Relaxed surfaces of Nb3B2 (P4/mbm)

Miller indices refer to the conventional cell with roughly a = 6.2 Å, c = 3.3 Å. A slab's termination, or an adsorbate's site, needn't be the most stable one. Unless it was free, the lattice is the bulk crystal's, which may come from another functional.

A (201) slab with Nb9 beyond the crystal's formula (B18Nb36), relaxed in r2SCAN:
54
Lattice="6.2058 0 0 0 9.054 0 0 0 26.7235" pbc="T T F"
Nb 4.224 2.898 7.554
Nb 5.008 7.435 7.583
Nb 0 4.754 7.689
Nb 3.161 0.257 7.75
Nb 1.089 2.299 8.133
Nb 2.167 6.617 8.109
B 2.343 4.277 8.286
B 5.541 3.124 9.495
B 3.763 7.638 9.524
Nb 5.044 0.71 9.696
Nb 4.212 5.229 9.67
Nb 0.017 7.204 9.912
Nb 3.101 2.671 9.98
Nb 2.032 0.11 10.306
Nb 1.082 4.628 10.315
B 0.654 2.201 10.438
B 2.443 6.75 10.45
B 3.757 0.988 11.771
B 5.549 5.522 11.764
Nb 5.098 3.115 11.921
Nb 4.215 7.64 11.908
Nb 6.203 0.549 12.231
Nb 3.107 5.077 12.239
Nb 1.104 7.039 12.544
Nb 1.995 2.515 12.558
B 2.45 0.095 12.705
B 0.648 4.627 12.716
B 3.755 3.399 14.018
B 5.558 7.92 14.008
Nb 4.211 0.979 14.165
Nb 5.102 5.509 14.18
Nb 0.003 2.945 14.492
Nb 3.098 7.471 14.485
Nb 1.108 0.379 14.802
Nb 1.99 4.908 14.815
B 2.449 2.506 14.953
B 0.657 7.025 14.96
B 5.551 1.292 16.285
B 3.763 5.797 16.274
Nb 4.174 3.383 16.417
Nb 5.124 7.919 16.408
Nb 3.105 0.822 16.744
Nb 6.189 5.344 16.811
Nb 1.162 2.784 17.027
Nb 1.994 7.319 17.053
B 0.665 0.37 17.228
B 2.442 4.91 17.199
B 3.862 8.271 18.437
Nb 5.117 1.194 18.59
Nb 4.039 5.931 18.614
Nb 3.045 3.236 18.973
Nb 0 7.794 19.034
Nb 1.197 5.113 19.14
Nb 1.982 0.595 19.169

A (201) slab with Nb23 beyond the crystal's formula (B34Nb74), relaxed in r2SCAN:
108
Lattice="9.054 0 0 0 12.4117 0 0 0 29.949" pbc="T T F"
Nb 6.961 9.632 8.87
Nb 5.262 1.995 9.149
Nb 0.594 7.566 9.107
Nb 5.083 7.977 9.127
Nb 0.827 1.253 9.181
Nb 7.161 0.117 9.315
Nb 7.152 6.244 9.299
Nb 2.658 3.076 9.374
Nb 2.605 9.278 9.36
Nb 9.007 4.05 9.723
Nb 4.694 11.377 9.695
Nb 4.694 5.078 9.766
Nb 0.084 10.378 9.764
B 6.686 3.866 9.904
B 5.524 0.673 11.104
B 0.984 2.462 11.139
B 5.509 6.84 11.136
B 0.973 8.647 11.145
Nb 3.124 1.167 11.309
Nb 7.627 1.999 11.289
Nb 3.08 7.362 11.317
Nb 7.617 8.164 11.332
Nb 0.571 0.018 11.547
Nb 0.525 6.201 11.506
Nb 5.074 9.312 11.535
Nb 5.069 3.107 11.603
Nb 2.502 4.185 11.931
Nb 7.024 5.115 11.946
Nb 2.514 10.373 11.928
Nb 7.04 11.316 11.875
B 4.613 11.752 12.03
B 0.094 3.779 12.069
B 4.589 5.548 12.066
B 0.093 9.965 12.087
B 7.922 0.651 13.365
B 3.387 2.452 13.383
B 7.922 6.862 13.386
B 3.395 8.654 13.379
Nb 5.524 1.099 13.522
Nb 0.985 1.993 13.518
Nb 5.503 7.316 13.536
Nb 0.983 8.194 13.536
Nb 2.956 0.003 13.842
Nb 7.472 9.306 13.846
Nb 7.473 3.099 13.851
Nb 2.943 6.214 13.851
Nb 4.91 4.214 14.178
Nb 0.379 5.105 14.164
Nb 4.916 10.411 14.156
Nb 0.39 11.308 14.157
B 2.495 3.759 14.321
B 7.021 5.556 14.337
B 2.502 9.962 14.318
B 7.035 11.762 14.304
B 1.272 0.65 15.612
B 5.798 2.446 15.628
B 1.259 6.856 15.645
B 5.792 8.656 15.631
Nb 7.915 1.101 15.785
Nb 3.384 1.992 15.771
Nb 7.903 7.31 15.791
Nb 3.378 8.206 15.793
Nb 0.821 3.107 16.098
Nb 5.338 6.203 16.107
Nb 0.822 9.311 16.103
Nb 5.351 12.403 16.098
Nb 7.309 4.212 16.431
Nb 2.77 5.107 16.426
Nb 7.311 10.424 16.413
Nb 2.791 11.302 16.413
B 4.907 3.753 16.566
B 0.372 5.555 16.584
B 4.898 9.964 16.569
B 0.372 11.756 16.563
B 3.705 0.657 17.883
B 8.2 2.427 17.88
B 3.681 6.866 17.919
B 8.201 8.652 17.862
Nb 1.27 1.091 18.003
Nb 5.792 2.021 18.018
Nb 5.78 8.245 18.021
Nb 1.254 7.302 18.074
Nb 3.225 3.099 18.346
Nb 7.769 0.005 18.443
Nb 7.723 6.188 18.402
Nb 3.22 9.306 18.414
Nb 5.17 5.039 18.64
Nb 0.677 10.454 18.617
Nb 5.214 11.256 18.632
Nb 0.667 4.207 18.66
B 7.31 3.744 18.81
B 2.77 5.532 18.845
B 7.321 9.97 18.804
B 2.785 11.777 18.813
B 1.608 2.34 20.045
Nb 3.6 1.128 20.183
Nb 8.341 2.156 20.226
Nb 8.21 8.239 20.185
Nb 3.6 7.241 20.254
Nb 5.636 3.129 20.575
Nb 1.133 6.089 20.634
Nb 5.689 9.339 20.588
Nb 1.142 12.373 20.65
Nb 3.031 4.211 20.8
Nb 7.467 4.953 20.768
Nb 3.211 10.64 20.821
Nb 7.7 11.052 20.842
Nb 1.333 8.986 21.079
